Relaxed structures from a DFT study of a free-standing (111) film of 5 cation layers cut from polar orthorhombic (Pca21) ZrO2; polar axis c, at -1.5% biaxial strain, with 1 × (OH⁻ added on the positive face and H⁺ added on the negative face) per 44 Å² cell

They can include metastable forms, forms that only their symmetry keeps from distorting, and reference structures, such as a clean host or a free molecule. Many lattices were held, and may come from another functional. Learned potentials proposed many of the starting structures, and made any amorphous part.

A film (2 H, 41 O and 20 Zr atoms), relaxed in r2SCAN+rVV10:
63
Lattice="7.0673 0 0 3.518 6.2821 0 0 0 30.1" pbc="T T F"
H 2.056 3.321 6.994
O 2.048 2.581 7.611
O 5.07 3.665 8.076
O 7.683 4.698 8.099
O 7.124 0.573 8.245
Zr 7.087 2.836 8.755
Zr 5.184 5.582 8.998
Zr 8.845 6.038 9.045
O 3.257 0.625 9.066
Zr 3.55 2.651 9.152
O 3.288 4.653 9.66
O 5.461 1.749 9.827
O 8.486 2.703 10.151
O 6.182 4.345 10.333
O 1.008 0.115 10.966
O 8.597 5.739 11.073
O 3.618 2.642 11.352
Zr 3.427 4.791 11.841
Zr 5.178 1.384 12.027
Zr 1.748 1.715 11.974
Zr 7.047 4.569 12.139
O 6.826 2.492 12.306
O 3.327 0.336 12.663
O 8.942 3.763 12.851
O 5.052 4.548 13.002
O 6.322 0.031 13.234
O 4.535 2.088 14.001
O 1.549 1.445 14.088
O 7.133 4.632 14.41
Zr 3.409 0.487 14.833
Zr 8.696 3.358 15.021
Zr 5.285 3.712 14.971
Zr 7.047 0.287 15.133
O 3.298 4.477 15.205
O 6.836 2.325 15.677
O 5.358 5.763 15.839
O 5.065 0.222 15.976
O 2.797 2.035 16.232
O 8.097 4.044 17.015
O 5.084 3.47 17.103
O 7.121 0.342 17.411
Zr 6.921 2.488 17.824
Zr 8.8 5.686 17.974
Zr 3.5 2.307 18.112
Zr 5.125 5.375 18.077
O 3.301 0.186 18.188
O 3.274 4.311 18.697
O 5.347 1.483 18.822
O 1.527 2.147 18.947
O 6.363 4.027 19.257
O 4.512 6.039 20.04
O 8.594 5.497 20.094
O 3.582 2.373 20.399
Zr 5.069 1.041 20.949
Zr 1.705 1.489 20.903
Zr 3.369 4.447 20.936
O 6.768 2.092 21.245
Zr 6.884 4.335 21.172
O 3.223 0.192 21.707
O 8.733 3.475 21.733
O 5.043 4.116 21.958
O 9.704 5.988 22.316
H 10.179 6.252 23.106

A film (2 H, 41 O and 20 Zr atoms), relaxed in r2SCAN+rVV10:
63
Lattice="7.0673 0 0 3.518 6.2821 0 0 0 30.2" pbc="T T F"
H 2.073 3.294 7.014
O 2.066 2.553 7.629
O 5.086 3.64 8.097
O 7.702 4.67 8.119
O 7.14 0.546 8.266
Zr 7.104 2.809 8.775
Zr 5.201 5.555 9.018
O 3.275 0.597 9.083
Zr 8.861 6.011 9.067
Zr 3.566 2.624 9.171
O 3.304 4.626 9.683
O 5.476 1.723 9.848
O 8.504 2.673 10.169
O 6.202 4.32 10.353
O 1.027 0.088 10.988
O 8.611 5.714 11.096
O 3.631 2.616 11.375
Zr 3.442 4.766 11.863
Zr 5.191 1.359 12.05
Zr 1.76 1.691 11.996
Zr 7.059 4.545 12.163
O 6.84 2.467 12.324
O 3.34 0.312 12.69
O 8.953 3.741 12.873
O 5.066 4.521 13.024
O 6.34 0.008 13.255
O 4.553 2.063 14.026
O 1.561 1.425 14.112
O 7.142 4.609 14.438
Zr 3.419 0.466 14.859
Zr 8.706 3.336 15.045
Zr 5.294 3.689 14.998
Zr 7.055 0.269 15.157
O 3.31 4.456 15.227
O 6.849 2.304 15.709
O 5.365 5.745 15.864
O 5.078 0.197 15.996
O 2.813 2.015 16.255
O 8.124 4.015 17.045
O 5.093 3.454 17.127
O 7.129 0.322 17.446
Zr 6.934 2.469 17.859
Zr 8.808 5.668 17.997
Zr 3.502 2.289 18.14
Zr 5.136 5.355 18.1
O 3.31 0.167 18.2
O 3.295 4.293 18.737
O 5.346 1.472 18.846
O 1.538 2.124 18.99
O 6.38 4.019 19.267
O 8.606 5.486 20.104
O 4.544 6.015 20.092
O 3.58 2.343 20.44
Zr 5.083 1.025 20.977
Zr 1.713 1.466 20.961
Zr 3.387 4.43 20.961
O 6.795 2.084 21.208
Zr 6.892 4.314 21.187
O 3.266 0.161 21.764
O 8.75 3.489 21.803
O 5.066 4.051 21.968
O 9.819 6.033 22.349
H 9.508 5.68 23.186

A film (2 H, 41 O and 20 Zr atoms), relaxed in r2SCAN+rVV10:
63
Lattice="7.0673 0 0 3.518 6.2821 0 0 0 30.1" pbc="T T F"
H 2.057 1.898 6.998
O 2.004 2.62 7.63
O 5.088 3.582 8.073
O 7.152 0.554 8.209
O 7.549 4.699 8.204
Zr 7.084 2.768 8.757
O 3.261 0.628 9.021
Zr 5.255 5.504 8.993
Zr 8.86 6.007 9.031
Zr 3.553 2.637 9.15
O 3.302 4.642 9.625
O 5.471 1.695 9.829
O 8.473 2.734 10.171
O 6.082 4.308 10.405
O 0.998 0.119 10.953
O 8.595 5.697 11.055
O 3.628 2.616 11.335
Zr 3.457 4.771 11.82
Zr 5.188 1.349 12.024
Zr 1.752 1.698 11.971
Zr 7.064 4.539 12.155
O 6.829 2.469 12.326
O 3.337 0.312 12.653
O 8.969 3.739 12.852
O 5.052 4.542 13.02
O 9.842 6.281 13.223
O 4.538 2.066 13.992
O 1.558 1.416 14.082
O 7.144 4.607 14.401
Zr 3.417 0.463 14.828
Zr 8.708 3.332 15.014
Zr 5.291 3.686 14.968
Zr 7.057 0.26 15.124
O 3.306 4.453 15.215
O 6.846 2.299 15.669
O 5.37 5.737 15.835
O 5.075 0.199 15.968
O 2.807 2.008 16.226
O 8.105 4.02 17.007
O 5.095 3.444 17.099
O 7.131 0.317 17.402
Zr 6.933 2.462 17.816
Zr 8.812 5.66 17.965
Zr 3.513 2.281 18.106
Zr 5.136 5.35 18.071
O 3.312 0.16 18.182
O 3.285 4.285 18.689
O 5.36 1.456 18.815
O 1.539 2.121 18.939
O 6.373 4.002 19.25
O 4.522 6.013 20.034
O 8.606 5.471 20.087
O 3.595 2.347 20.391
Zr 5.08 1.014 20.944
Zr 1.716 1.464 20.894
Zr 3.381 4.42 20.93
O 6.78 2.066 21.238
Zr 6.895 4.31 21.165
O 3.234 0.167 21.7
O 8.745 3.449 21.727
O 5.055 4.09 21.952
O 9.715 5.962 22.31
H 10.188 6.222 23.102
